Relaxed point defects in OCa (P63/mmc)

Each is one defect in a periodic cell, named by the atoms that it adds and removes. Nearby atoms may have rearranged, and its site needn't be the most stable one. Unless it was free, the lattice is the bulk crystal's, which may come from another functional.

One O vacancy (Ca36O35, charge +2), loosely relaxed in r2SCAN:
71
Lattice="10.0564 0 0 5.0282 8.7091 0 0 0 11.3761" pbc="T T T"
O 10.055 0.027 0.048
O 5.026 2.894 0.007
O 8.399 2.895 0.047
O 11.71 2.893 0.047
O 6.714 5.815 0.006
O 13.395 5.815 0.007
Ca 1.799 0.899 1.294
Ca 8.253 0.899 1.293
Ca 10.054 4.016 1.294
Ca 5.025 0.974 1.393
Ca 3.353 3.877 1.392
Ca 6.698 3.878 1.391
Ca 5.027 6.771 1.39
Ca 8.376 6.777 1.393
Ca 11.731 6.776 1.393
O 3.279 1.918 2.842
O 6.773 1.921 2.841
O 5.025 4.839 2.84
O 8.43 4.788 2.841
O 11.678 4.788 2.841
O 10.054 7.743 2.841
O 6.683 7.812 2.84
O 13.427 7.81 2.839
Ca 5.029 0.97 4.29
Ca 3.356 3.874 4.29
Ca 6.7 3.875 4.29
Ca 5.029 6.768 4.29
Ca 8.379 6.773 4.289
Ca 11.735 6.772 4.289
Ca 1.802 0.894 4.389
Ca 8.254 0.894 4.387
Ca 10.056 4.016 4.389
O 10.056 0.025 5.633
O 8.401 2.892 5.632
O 11.71 2.892 5.634
O 5.028 2.892 5.674
O 6.715 5.813 5.674
O 10.057 5.83 5.687
O 13.397 5.813 5.674
O 8.401 8.699 5.688
O 11.712 8.698 5.687
Ca 3.359 1.944 7.098
Ca 6.697 1.944 7.098
Ca 10.056 1.936 7.076
Ca 5.028 4.839 7.077
Ca 8.371 4.841 7.098
Ca 11.742 4.84 7.098
Ca 6.701 7.732 7.097
Ca 10.057 7.741 7.1
Ca 13.412 7.732 7.098
O 1.678 0.969 8.528
O 5.029 0.98 8.529
O 8.377 0.969 8.529
O 3.35 3.873 8.529
O 6.706 3.873 8.529
O 10.056 3.876 8.53
O 5.028 6.779 8.529
O 8.371 6.772 8.528
O 11.741 6.772 8.529
Ca 3.357 1.947 9.959
Ca 6.694 1.947 9.96
Ca 10.054 1.938 9.98
Ca 5.026 4.842 9.98
Ca 8.369 4.845 9.96
Ca 11.74 4.844 9.96
Ca 6.7 7.735 9.959
Ca 10.054 7.744 9.958
Ca 13.409 7.735 9.959
O 10.055 5.831 11.372
O 8.398 8.702 11.371
O 11.71 8.701 11.371

One O vacancy (Ca36O35, charge +1, atomic moments summing to 0.2 μB), relaxed in r2SCAN:
71
Lattice="10.0564 0 0 5.0282 8.7091 0 0 0 11.3761" pbc="T T T"
O 10.055 0.011 0.018
O 5.027 2.901 0.004
O 8.387 2.901 0.018
O 11.723 2.901 0.017
O 6.708 5.811 0.004
O 13.403 5.811 0.004
Ca 1.752 0.924 1.332
Ca 8.3 0.924 1.331
Ca 10.054 3.964 1.332
Ca 5.026 0.97 1.391
Ca 3.351 3.873 1.391
Ca 6.701 3.874 1.391
Ca 5.026 6.775 1.391
Ca 8.379 6.776 1.392
Ca 11.731 6.776 1.391
O 3.318 1.923 2.841
O 6.735 1.925 2.841
O 5.026 4.84 2.841
O 8.408 4.821 2.841
O 11.702 4.819 2.841
O 10.055 7.743 2.841
O 6.701 7.778 2.841
O 13.412 7.777 2.841
Ca 1.753 0.923 4.349
Ca 5.027 0.969 4.29
Ca 3.352 3.872 4.29
Ca 6.702 3.872 4.29
Ca 10.055 3.962 4.349
Ca 5.027 6.774 4.29
Ca 8.38 6.775 4.289
Ca 11.732 6.774 4.29
Ca 8.301 0.923 4.35
O 10.056 0.011 5.663
O 5.027 2.9 5.677
O 8.387 2.9 5.663
O 11.723 2.9 5.664
O 6.709 5.811 5.677
O 10.056 5.818 5.687
O 13.403 5.81 5.677
O 8.389 8.706 5.687
O 11.722 8.705 5.686
Ca 3.355 1.943 7.09
Ca 6.699 1.943 7.09
Ca 10.056 1.937 7.082
Ca 5.028 4.84 7.078
Ca 8.373 4.84 7.09
Ca 11.739 4.84 7.09
Ca 6.701 7.736 7.09
Ca 10.056 7.742 7.092
Ca 13.411 7.736 7.09
O 1.678 0.969 8.529
O 5.028 0.975 8.529
O 8.377 0.969 8.529
O 3.353 3.874 8.529
O 6.704 3.874 8.529
O 10.056 3.876 8.529
O 5.028 6.776 8.529
O 8.376 6.774 8.529
O 11.736 6.775 8.529
Ca 3.355 1.944 9.968
Ca 6.699 1.944 9.968
Ca 10.055 1.938 9.976
Ca 5.027 4.841 9.979
Ca 8.372 4.841 9.967
Ca 11.738 4.841 9.967
Ca 6.7 7.738 9.967
Ca 10.055 7.744 9.966
Ca 13.41 7.738 9.967
O 10.056 5.819 11.37
O 8.388 8.708 11.371
O 11.722 8.707 11.371

One Ca vacancy (Ca35O36, charge -2), loosely relaxed in r2SCAN:
71
Lattice="10.0564 0 0 5.0282 8.7091 0 0 0 11.3761" pbc="T T T"
O 5.032 2.91 0.013
O 3.362 5.801 0.012
O 6.701 5.801 0.012
O 10.06 5.825 0.025
O 8.401 8.699 0.025
O 11.717 8.697 0.026
Ca 1.66 0.978 1.366
Ca 5.03 0.966 1.419
Ca 8.401 0.977 1.367
Ca 10.059 3.848 1.367
Ca 3.349 3.866 1.391
Ca 6.716 3.865 1.39
Ca 5.031 6.781 1.39
Ca 8.383 6.773 1.417
Ca 11.735 6.772 1.418
O 3.359 1.926 2.829
O 6.702 1.925 2.829
O 10.059 1.933 2.838
O 5.033 4.837 2.799
O 8.388 4.845 2.828
O 11.731 4.845 2.829
O 6.716 7.74 2.828
O 13.401 7.739 2.829
O 10.059 7.739 2.871
Ca 1.642 0.988 4.346
Ca 5.032 0.975 4.315
Ca 8.421 0.987 4.345
Ca 10.06 3.826 4.346
Ca 3.368 3.877 4.278
Ca 6.699 3.875 4.277
Ca 5.032 6.76 4.277
Ca 8.376 6.768 4.315
Ca 11.743 6.767 4.315
O 1.79 2.966 5.587
O 8.276 2.965 5.588
O 5.032 8.581 5.586
O 3.355 0 5.691
O 6.709 -0.001 5.692
O 5.033 2.903 5.691
O 3.357 5.805 5.691
O 6.707 5.804 5.69
O 10.06 5.803 5.691
Ca 3.278 1.942 7.082
Ca 6.787 1.942 7.081
Ca 5.032 4.838 7.07
Ca 8.417 4.767 7.082
Ca 11.703 4.766 7.083
Ca 10.06 7.74 7.108
Ca 6.662 7.805 7.081
Ca 13.458 7.805 7.082
O 5.032 0.97 8.537
O 3.353 3.868 8.538
O 6.712 3.868 8.538
O 5.032 6.777 8.539
O 8.381 6.772 8.537
O 11.738 6.772 8.537
O 1.824 0.884 8.617
O 8.242 0.886 8.617
O 10.059 4.035 8.617
Ca 10.06 1.934 9.508
Ca 3.364 1.925 9.992
Ca 6.698 1.924 9.992
Ca 5.032 4.837 9.975
Ca 8.387 4.848 9.992
Ca 11.732 4.849 9.991
Ca 6.719 7.738 9.992
Ca 10.058 7.74 9.979
Ca 13.399 7.738 9.991
O 1.706 2.917 11.37
O 8.36 2.914 11.368
O 5.03 8.68 11.368

One interstitial O atom (Ca36O37, charge -2), loosely relaxed in r2SCAN:
73
Lattice="10.0564 0 0 5.0282 8.7091 0 0 0 11.3761" pbc="T T T"
O 6.694 5.812 -0.001
O 10.068 5.813 -0.001
O 3.354 1.931 0.821
Ca 1.642 0.949 1.416
Ca 5.065 0.948 1.415
Ca 8.381 0.975 1.38
Ca 3.352 3.904 1.42
Ca 6.718 3.878 1.373
Ca 10.04 3.879 1.372
Ca 5.032 6.768 1.38
Ca 8.38 6.757 1.373
Ca 11.729 6.769 1.38
O 13.407 7.741 2.834
O 6.727 1.939 2.865
O 10.032 1.938 2.865
O 8.379 4.838 2.875
O 5.042 4.858 2.864
O 11.716 4.857 2.864
O 6.692 7.72 2.863
O 10.065 7.72 2.863
O 3.347 1.936 3.334
Ca 1.672 0.967 4.349
Ca 5.027 0.969 4.348
Ca 8.379 0.967 4.286
Ca 3.352 3.874 4.35
Ca 6.698 3.869 4.276
Ca 10.061 3.868 4.276
Ca 5.027 6.774 4.287
Ca 8.379 6.782 4.274
Ca 11.732 6.774 4.286
O 5.065 2.924 5.746
O 8.379 2.892 5.665
O 11.695 2.923 5.747
O 6.694 5.813 5.665
O 10.065 5.813 5.665
O 13.408 5.829 5.7
O 8.378 8.669 5.746
O 11.75 8.699 5.699
O 15.064 8.698 5.7
Ca 8.38 4.839 7.047
Ca 3.351 1.937 7.149
Ca 6.711 1.94 7.082
Ca 10.048 1.939 7.083
Ca 5.035 4.843 7.082
Ca 11.725 4.843 7.082
Ca 6.702 7.734 7.083
Ca 10.056 7.735 7.082
Ca 13.407 7.742 7.074
O 1.662 0.961 8.513
O 5.043 0.962 8.512
O 8.38 0.956 8.492
O 3.353 3.887 8.515
O 6.74 3.891 8.469
O 10.023 3.889 8.47
O 8.38 6.736 8.468
O 5.016 6.78 8.491
O 11.744 6.78 8.49
Ca 6.727 1.941 9.953
Ca 10.034 1.94 9.955
Ca 8.382 4.839 9.969
Ca 5.047 4.853 9.953
Ca 11.715 4.854 9.953
Ca 6.697 7.718 9.953
Ca 10.064 7.719 9.951
Ca 13.408 7.741 9.958
Ca 3.353 1.93 10.092
O 5.33 3.077 11.217
O 11.432 3.078 11.218
O 8.381 8.356 11.214
O 8.38 2.892 11.374
O 13.409 5.834 11.351
O 11.761 8.693 11.352
O 15.056 8.692 11.352

One interstitial O atom (Ca36O37, charge -1, atomic moments summing to 0.9 μB), loosely relaxed in r2SCAN:
73
Lattice="10.0564 0 0 5.0282 8.7091 0 0 0 11.3761" pbc="T T T"
O 3.334 1.925 1.253
Ca 1.525 0.88 1.411
Ca 5.153 0.892 1.418
Ca 8.375 0.971 1.363
Ca 6.71 3.874 1.36
Ca 10.052 3.872 1.358
Ca 3.35 4.016 1.417
Ca 5.029 6.768 1.362
Ca 8.379 6.769 1.358
Ca 11.726 6.771 1.362
O 6.726 1.931 2.845
O 10.034 1.93 2.848
O 8.382 4.839 2.841
O 5.035 4.86 2.845
O 11.726 4.86 2.847
O 6.688 7.724 2.847
O 10.072 7.725 2.848
O 13.408 7.741 2.815
O 3.364 1.941 3.313
Ca 8.382 0.968 4.277
Ca 6.701 3.87 4.263
Ca 10.063 3.869 4.263
Ca 5.03 6.775 4.278
Ca 8.382 6.781 4.264
Ca 11.735 6.776 4.279
Ca 1.659 0.958 4.363
Ca 5.056 0.956 4.368
Ca 3.356 3.9 4.368
O 5.059 2.92 5.725
O 8.38 2.899 5.653
O 11.708 2.918 5.723
O 6.701 5.808 5.654
O 10.062 5.81 5.655
O 13.411 5.828 5.688
O 8.381 8.681 5.723
O 11.753 8.7 5.688
O 15.069 8.701 5.685
Ca 8.381 4.838 7.046
Ca 6.716 1.942 7.079
Ca 10.048 1.941 7.074
Ca 5.038 4.846 7.078
Ca 11.726 4.843 7.076
Ca 6.705 7.732 7.073
Ca 10.057 7.733 7.077
Ca 13.409 7.742 7.067
Ca 3.354 1.937 7.189
O 1.666 0.962 8.525
O 5.039 0.965 8.53
O 8.381 0.963 8.488
O 3.355 3.882 8.53
O 6.73 3.887 8.479
O 10.032 3.885 8.474
O 8.379 6.746 8.474
O 5.024 6.777 8.487
O 11.737 6.777 8.485
Ca 6.716 1.941 9.942
Ca 10.041 1.94 9.939
Ca 5.039 4.847 9.942
Ca 8.382 4.839 9.949
Ca 11.72 4.847 9.94
Ca 6.7 7.727 9.94
Ca 10.057 7.727 9.94
Ca 13.404 7.738 9.935
Ca 3.346 1.932 10.206
O 5.206 3.006 11.237
O 11.546 3.009 11.228
O 8.378 8.494 11.228
O 13.408 5.844 11.336
O 11.765 8.69 11.335
O 15.04 8.684 11.329
O 8.379 2.899 11.364
O 6.701 5.807 11.363
O 10.059 5.808 11.365

One interstitial Ca atom (Ca37O36, charge +2), loosely relaxed in r2SCAN:
73
Lattice="10.0564 0 0 5.0282 8.7091 0 0 0 11.3761" pbc="T T T"
O 5.027 8.708 0.194
Ca 1.955 1.13 1.24
Ca 8.1 1.127 1.236
Ca 5.025 6.45 1.235
Ca 5.029 0.957 1.383
Ca 3.342 3.876 1.383
Ca 6.713 3.875 1.382
Ca 10.056 3.903 1.383
Ca 8.408 6.756 1.384
Ca 11.702 6.755 1.384
Ca 5.026 8.706 2.466
O 3.37 1.945 2.829
O 6.689 1.943 2.829
O 5.028 4.821 2.829
O 8.377 4.834 2.828
O 11.735 4.835 2.828
O 10.056 7.745 2.828
O 10.062 2.042 2.876
O 6.802 7.693 2.876
O 13.31 7.686 2.878
Ca 5.029 0.957 4.286
Ca 3.344 3.875 4.286
Ca 6.712 3.874 4.286
Ca 10.057 3.903 4.31
Ca 8.41 6.755 4.31
Ca 11.702 6.754 4.312
Ca 1.804 1.041 4.401
Ca 8.253 1.039 4.402
Ca 5.027 6.626 4.402
O 0.002 -0.001 5.55
O 3.37 0.005 5.695
O 6.688 0.004 5.695
O 1.691 2.914 5.696
O 5.028 2.903 5.665
O 8.367 2.913 5.695
O 3.349 5.789 5.696
O 6.707 5.789 5.694
O 10.056 5.805 5.704
Ca 3.368 1.942 7.083
Ca 6.69 1.943 7.082
Ca 10.057 1.938 7.084
Ca 5.029 4.821 7.082
Ca 8.38 4.837 7.09
Ca 11.733 4.838 7.091
Ca 6.709 7.74 7.086
Ca 10.056 7.741 7.091
Ca 13.407 7.741 7.086
O 1.66 0.959 8.537
O 5.03 0.979 8.512
O 8.396 0.96 8.537
O 10.056 3.85 8.53
O 3.363 3.865 8.512
O 6.694 3.864 8.512
O 5.029 6.791 8.537
O 8.363 6.783 8.531
O 11.752 6.786 8.53
Ca 3.377 1.949 9.91
Ca 6.677 1.949 9.911
Ca 5.027 4.807 9.909
Ca 8.386 4.841 9.95
Ca 11.723 4.843 9.949
Ca 10.055 7.732 9.95
Ca 10.056 1.944 9.968
Ca 6.712 7.737 9.967
Ca 13.4 7.737 9.965
O 3.385 0.006 11.341
O 6.672 0.003 11.34
O 1.699 2.929 11.339
O 8.36 2.927 11.341
O 3.339 5.776 11.339
O 6.715 5.776 11.341
O 5.028 2.904 11.375
O 10.056 5.806 11.359

O in place of one Ca atom (Ca35O37, charge -2), loosely relaxed in r2SCAN:
72
Lattice="10.0564 0 0 5.0282 8.7091 0 0 0 11.3761" pbc="T T T"
O 3.382 0.001 0.029
O 6.699 -0.001 0.02
O 5.02 2.928 0.03
O 3.369 5.791 0.032
O 6.702 5.811 0.009
O 10.068 5.84 0.028
O 5.031 8.666 0.002
Ca 1.657 0.982 1.362
Ca 5.029 0.967 1.434
Ca 8.403 0.984 1.38
Ca 3.341 3.868 1.404
Ca 6.719 3.884 1.402
Ca 10.055 3.852 1.36
Ca 5.043 6.784 1.406
Ca 8.389 6.784 1.418
Ca 11.728 6.779 1.436
O 3.364 1.932 2.83
O 6.699 1.933 2.826
O 10.065 1.944 2.83
O 5.023 4.839 2.79
O 8.391 4.866 2.811
O 11.73 4.857 2.829
O 6.729 7.745 2.816
O 13.399 7.747 2.827
O 10.063 7.748 2.877
Ca 1.654 0.996 4.337
Ca 5.039 0.986 4.32
Ca 10.067 3.846 4.333
Ca 3.364 3.886 4.281
Ca 6.685 3.902 4.26
Ca 5.039 6.753 4.26
Ca 8.375 6.773 4.32
Ca 11.752 6.785 4.323
Ca 8.443 1.017 4.384
O 8.266 3.037 5.513
O 5.081 8.552 5.521
O 1.793 2.98 5.594
O 3.366 0.011 5.696
O 6.696 0.003 5.696
O 5.034 2.923 5.691
O 3.367 5.818 5.695
O 6.709 5.813 5.701
O 10.07 5.819 5.696
Ca 3.278 1.955 7.083
Ca 6.756 1.974 7.061
Ca 8.436 4.746 7.075
Ca 11.714 4.788 7.087
Ca 5.038 4.856 7.07
Ca 10.06 7.746 7.119
Ca 6.665 7.826 7.076
Ca 13.48 7.813 7.062
O 8.895 1.323 7.61
O 5.043 0.993 8.546
O 3.366 3.883 8.545
O 8.38 6.781 8.541
O 1.858 0.894 8.632
O 6.719 3.864 8.553
O 10.083 4.08 8.637
O 5.027 6.798 8.551
O 11.757 6.783 8.55
O 8.13 0.811 8.796
Ca 10.097 1.965 9.484
Ca 3.364 1.933 10.002
Ca 5.037 4.844 9.984
Ca 8.394 4.87 9.992
Ca 11.736 4.855 10.004
Ca 6.729 7.752 9.993
Ca 10.07 7.755 9.974
Ca 6.632 1.986 10.056
Ca 13.412 7.651 10.056
O 1.704 2.923 11.364
O 8.345 2.933 11.371

O in place of one Ca atom (Ca35O37, charge -4), loosely relaxed in r2SCAN:
72
Lattice="10.0564 0 0 5.0282 8.7091 0 0 0 11.3761" pbc="T T T"
O 6.696 -0.001 0.019
O 5.079 2.921 0.046
O 6.712 5.753 0.047
O 10.052 5.811 0.02
O 8.311 2.941 0.069
O 1.776 2.963 0.094
O 5.023 8.59 0.094
O 8.455 8.667 0.149
Ca 8.44 0.969 1.343
Ca 10.084 3.815 1.342
Ca 3.367 3.88 1.402
Ca 6.722 3.859 1.423
Ca 5.026 6.755 1.402
Ca 11.731 6.772 1.382
Ca 1.681 0.964 1.497
Ca 5.062 0.961 1.453
Ca 8.402 6.747 1.452
O 3.389 1.958 2.829
O 5.045 4.828 2.786
O 11.721 4.896 2.769
O 6.701 7.698 2.829
O 13.349 7.718 2.77
O 6.68 1.931 2.857
O 10.015 1.954 2.858
O 8.37 4.858 2.856
O 10.052 7.742 2.883
Ca 3.396 3.919 4.235
Ca 5.008 6.714 4.236
Ca 4.94 0.996 4.342
Ca 8.33 0.99 4.322
Ca 6.672 3.889 4.293
Ca 10.01 3.9 4.322
Ca 8.311 6.838 4.343
Ca 11.717 6.781 4.305
Ca 1.423 1.115 4.675
O 11.844 3.293 5.415
O 14.805 8.419 5.417
O 8.225 2.991 5.601
O 6.622 0.01 5.69
O 5.009 2.932 5.695
O 6.669 5.809 5.696
O 13.399 5.812 5.698
O 10.004 5.869 5.689
O 8.395 8.703 5.701
O 1.012 1.354 6.824
Ca 11.677 4.818 7.041
Ca 13.399 7.799 7.041
Ca 3.13 1.943 7.143
Ca 6.711 1.952 7.082
Ca 8.37 4.825 7.082
Ca 4.99 4.862 7.075
Ca 10.005 7.769 7.125
Ca 6.587 7.934 7.141
O 8.174 0.858 8.568
O 5.061 0.993 8.571
O 3.33 3.883 8.569
O 6.693 3.878 8.554
O 10.048 4.109 8.569
O 8.377 6.734 8.573
O 5.007 6.787 8.569
O 11.72 6.782 8.556
Ca 10.188 1.86 8.712
O 2.074 0.737 8.979
Ca 6.75 1.928 10.007
Ca 5.037 4.832 9.992
Ca 8.408 4.8 10.008
Ca 11.724 4.817 9.987
Ca 10.035 7.753 9.98
Ca 13.421 7.758 9.987
Ca 3.405 1.929 10.116
Ca 6.735 7.697 10.114
O 3.362 5.799 11.367

O in place of one Ca atom (Ca35O37, charge -1, atomic moments summing to 0.9 μB), loosely relaxed in r2SCAN:
72
Lattice="10.0564 0 0 5.0282 8.7091 0 0 0 11.3761" pbc="T T T"
O 3.389 0.004 0.034
O 5.037 2.931 0.022
O 3.375 5.807 0.02
O 6.704 5.811 0.017
O 10.074 5.844 0.034
Ca 1.665 0.986 1.367
Ca 5.038 0.973 1.427
Ca 8.41 0.99 1.371
Ca 3.348 3.875 1.401
Ca 6.726 3.885 1.404
Ca 10.062 3.861 1.369
Ca 5.047 6.792 1.404
Ca 8.393 6.786 1.426
Ca 11.738 6.787 1.428
O 3.359 1.934 2.825
O 6.705 1.936 2.836
O 10.058 1.943 2.841
O 5.03 4.846 2.81
O 8.385 4.854 2.835
O 11.729 4.854 2.825
O 6.715 7.749 2.837
O 13.405 7.75 2.836
O 10.061 7.749 2.871
Ca 1.651 0.999 4.329
Ca 5.019 0.977 4.308
Ca 8.403 0.989 4.343
Ca 10.067 3.842 4.333
Ca 3.356 3.88 4.276
Ca 6.681 3.9 4.265
Ca 5.033 6.749 4.267
Ca 8.366 6.771 4.327
Ca 11.731 6.771 4.309
O 1.78 2.97 5.591
O 8.252 2.99 5.571
O 5.032 8.567 5.575
O 3.347 0.01 5.698
O 5.023 2.915 5.69
O 3.355 5.807 5.692
O 6.697 5.809 5.704
O 10.058 5.808 5.698
O 11.714 8.706 5.696
Ca 6.683 1.967 7.033
Ca 13.417 7.719 7.036
Ca 3.259 1.949 7.084
Ca 5.028 4.844 7.076
Ca 8.42 4.775 7.098
Ca 11.691 4.762 7.086
Ca 10.041 7.739 7.112
Ca 6.665 7.816 7.098
O 8.976 1.329 7.542
O 5.075 0.989 8.546
O 6.722 3.85 8.545
O 3.361 3.88 8.544
O 5.015 6.808 8.545
O 8.376 6.778 8.54
O 11.768 6.812 8.543
O 1.854 0.894 8.646
O 10.077 4.072 8.644
O 8.235 0.883 8.701
Ca 10.162 2.003 9.581
Ca 3.384 1.935 9.999
Ca 6.646 1.999 10.049
Ca 5.044 4.852 9.979
Ca 8.402 4.873 10.007
Ca 11.744 4.873 9.997
Ca 6.742 7.749 10.008
Ca 13.43 7.666 10.05
Ca 10.072 7.754 9.981
O 1.702 2.924 11.35
O 6.72 0.013 11.37
O 8.36 2.927 11.364
O 5.034 8.686 11.364

O in place of one Ca atom (Ca35O37, charge -3, atomic moments summing to 0.9 μB), loosely relaxed in r2SCAN:
72
Lattice="10.0564 0 0 5.0282 8.7091 0 0 0 11.3761" pbc="T T T"
O 1.742 2.943 0.036
O 5.055 2.922 0.037
O 8.326 2.931 0.025
O 3.356 5.803 -0.001
O 6.7 5.773 0.039
O 10.048 5.823 0.02
O 5.024 8.629 0.037
O 11.712 8.706 0.02
O 8.427 8.683 0.095
Ca 8.422 0.976 1.338
Ca 10.068 3.828 1.337
Ca 1.668 0.972 1.449
Ca 5.046 0.963 1.439
Ca 3.347 3.876 1.393
Ca 6.717 3.862 1.407
Ca 5.02 6.774 1.395
Ca 8.393 6.76 1.44
Ca 11.725 6.776 1.395
O 3.365 1.944 2.832
O 6.682 1.933 2.84
O 10.032 1.946 2.841
O 5.031 4.836 2.785
O 8.369 4.856 2.839
O 11.717 4.878 2.787
O 6.702 7.725 2.834
O 13.362 7.73 2.789
O 10.045 7.746 2.875
Ca 3.38 3.911 4.244
Ca 5.006 6.731 4.246
Ca 4.967 0.991 4.33
Ca 8.354 0.994 4.313
Ca 6.668 3.892 4.283
Ca 10.018 3.878 4.312
Ca 8.328 6.815 4.331
Ca 11.715 6.781 4.307
Ca 1.508 1.064 4.559
O 11.837 3.156 5.451
O 14.917 8.492 5.458
O 8.238 2.985 5.579
O 3.345 0.006 5.693
O 6.652 0.009 5.685
O 5.01 2.924 5.697
O 6.675 5.814 5.698
O 10.02 5.845 5.685
O 13.391 5.814 5.695
O 0.994 1.376 7.12
Ca 6.747 1.949 7.08
Ca 3.202 1.962 7.12
Ca 8.388 4.797 7.08
Ca 11.668 4.778 7.054
Ca 4.998 4.857 7.075
Ca 10.02 7.76 7.109
Ca 13.424 7.822 7.055
Ca 6.601 7.868 7.12
O 5.045 0.993 8.549
O 6.69 3.879 8.546
O 8.367 6.748 8.55
O 11.722 6.78 8.536
O 8.182 0.871 8.603
O 3.335 3.878 8.56
O 10.04 4.095 8.605
O 5.013 6.787 8.56
O 2.037 0.756 8.868
Ca 10.12 1.9 9.125
Ca 6.714 1.932 10.001
Ca 5.029 4.837 9.987
Ca 8.387 4.83 10.001
Ca 11.726 4.844 9.986
Ca 13.401 7.745 9.987
Ca 10.039 7.75 9.973
Ca 3.409 1.942 10.08
Ca 6.727 7.686 10.08

Ca in place of one O atom (Ca37O35, charge +2), relaxed in r2SCAN:
72
Lattice="10.0564 0 0 5.0282 8.7091 0 0 0 11.3761" pbc="T T T"
O 5.029 2.907 0.013
O 10.056 0.027 0.269
Ca 1.926 1.07 1.227
Ca 8.13 1.07 1.227
Ca 5.026 6.578 1.285
Ca 5.028 0.962 1.39
Ca 3.346 3.882 1.393
Ca 6.71 3.882 1.393
Ca 10.056 3.92 1.367
Ca 8.407 6.762 1.382
Ca 11.705 6.761 1.382
O 3.381 1.939 2.844
O 6.674 1.938 2.844
O 5.027 4.834 2.844
O 8.387 4.845 2.844
O 11.725 4.844 2.844
O 6.793 7.732 2.843
O 13.325 7.725 2.843
O 10.057 7.751 2.844
Ca 10.057 0.142 2.853
Ca 5.028 0.961 4.298
Ca 3.346 3.882 4.294
Ca 6.71 3.882 4.295
Ca 10.056 3.921 4.32
Ca 8.406 6.762 4.305
Ca 11.705 6.761 4.306
Ca 5.027 6.575 4.404
Ca 1.93 1.072 4.461
Ca 8.126 1.074 4.462
O 10.058 0.03 5.416
O 1.711 2.929 5.726
O 5.029 2.906 5.675
O 8.347 2.929 5.725
O 3.349 5.799 5.703
O 6.707 5.801 5.702
O 10.057 5.81 5.704
O 8.422 8.707 5.734
O 11.692 8.704 5.731
Ca 3.382 1.959 7.126
Ca 6.674 1.958 7.126
Ca 10.057 1.958 7.083
Ca 5.028 4.825 7.111
Ca 8.377 4.845 7.101
Ca 11.735 4.845 7.1
Ca 6.714 7.74 7.092
Ca 10.056 7.736 7.11
Ca 13.398 7.739 7.093
O 1.655 0.962 8.532
O 5.03 0.983 8.532
O 8.402 0.963 8.532
O 3.369 3.878 8.532
O 6.689 3.877 8.533
O 10.057 3.861 8.532
O 5.03 6.807 8.531
O 8.354 6.786 8.532
O 11.761 6.788 8.532
Ca 3.382 1.959 9.94
Ca 6.675 1.958 9.94
Ca 10.056 1.958 9.98
Ca 5.028 4.825 9.954
Ca 8.377 4.845 9.964
Ca 11.735 4.845 9.964
Ca 6.714 7.74 9.972
Ca 10.056 7.737 9.955
Ca 13.399 7.74 9.971
O 1.709 2.929 11.339
O 8.348 2.928 11.34
O 8.423 8.707 11.331
O 11.692 8.705 11.333
O 3.349 5.8 11.361
O 6.707 5.801 11.362
O 10.057 5.809 11.359

Ca in place of one O atom (Ca37O35, charge +4), relaxed in r2SCAN:
72
Lattice="10.0564 0 0 5.0282 8.7091 0 0 0 11.3761" pbc="T T T"
O 1.681 2.912 0.02
O 5.028 2.885 0.03
O 8.377 2.913 0.022
O 6.709 5.818 0.002
O 13.404 5.817 0.002
O 10.057 0.148 0.391
Ca 2.015 0.993 1.153
Ca 8.04 0.991 1.154
Ca 10.056 4.021 1.281
Ca 5.028 6.62 1.314
Ca 5.028 0.955 1.384
Ca 3.351 3.886 1.389
Ca 6.705 3.886 1.389
Ca 8.401 6.756 1.378
Ca 11.712 6.755 1.378
Ca 10.059 0.371 2.845
O 3.281 1.915 2.844
O 6.772 1.918 2.843
O 5.027 4.837 2.844
O 8.431 4.784 2.844
O 11.68 4.784 2.845
O 6.685 7.807 2.844
O 10.056 7.754 2.844
O 13.428 7.811 2.844
Ca 5.028 0.954 4.304
Ca 3.352 3.885 4.299
Ca 6.705 3.886 4.299
Ca 8.401 6.756 4.31
Ca 11.712 6.755 4.31
Ca 10.057 4.021 4.407
Ca 5.028 6.62 4.374
Ca 2.016 0.993 4.536
Ca 8.04 0.991 4.534
O 10.058 0.15 5.295
O 1.681 2.913 5.668
O 5.028 2.885 5.659
O 8.377 2.913 5.666
O 6.709 5.818 5.686
O 10.057 5.818 5.698
O 13.404 5.817 5.686
O 11.66 8.667 5.749
O 8.453 8.669 5.75
Ca 3.393 1.959 7.139
Ca 6.665 1.959 7.139
Ca 10.056 1.954 7.085
Ca 5.029 4.829 7.104
Ca 8.367 4.835 7.109
Ca 11.746 4.835 7.109
Ca 6.731 7.714 7.117
Ca 10.056 7.719 7.127
Ca 13.381 7.714 7.117
O 1.663 0.952 8.532
O 5.03 0.981 8.532
O 8.395 0.953 8.532
O 3.367 3.873 8.532
O 6.692 3.872 8.532
O 10.057 3.86 8.532
O 5.03 6.807 8.532
O 8.346 6.765 8.533
O 11.769 6.767 8.532
Ca 3.392 1.959 9.925
Ca 6.664 1.959 9.926
Ca 6.731 7.715 9.948
Ca 10.057 7.719 9.938
Ca 13.382 7.715 9.947
Ca 10.056 1.954 9.979
Ca 5.029 4.829 9.96
Ca 8.367 4.835 9.955
Ca 11.746 4.835 9.956
O 8.453 8.67 11.315
O 11.66 8.668 11.315
O 10.057 5.819 11.367
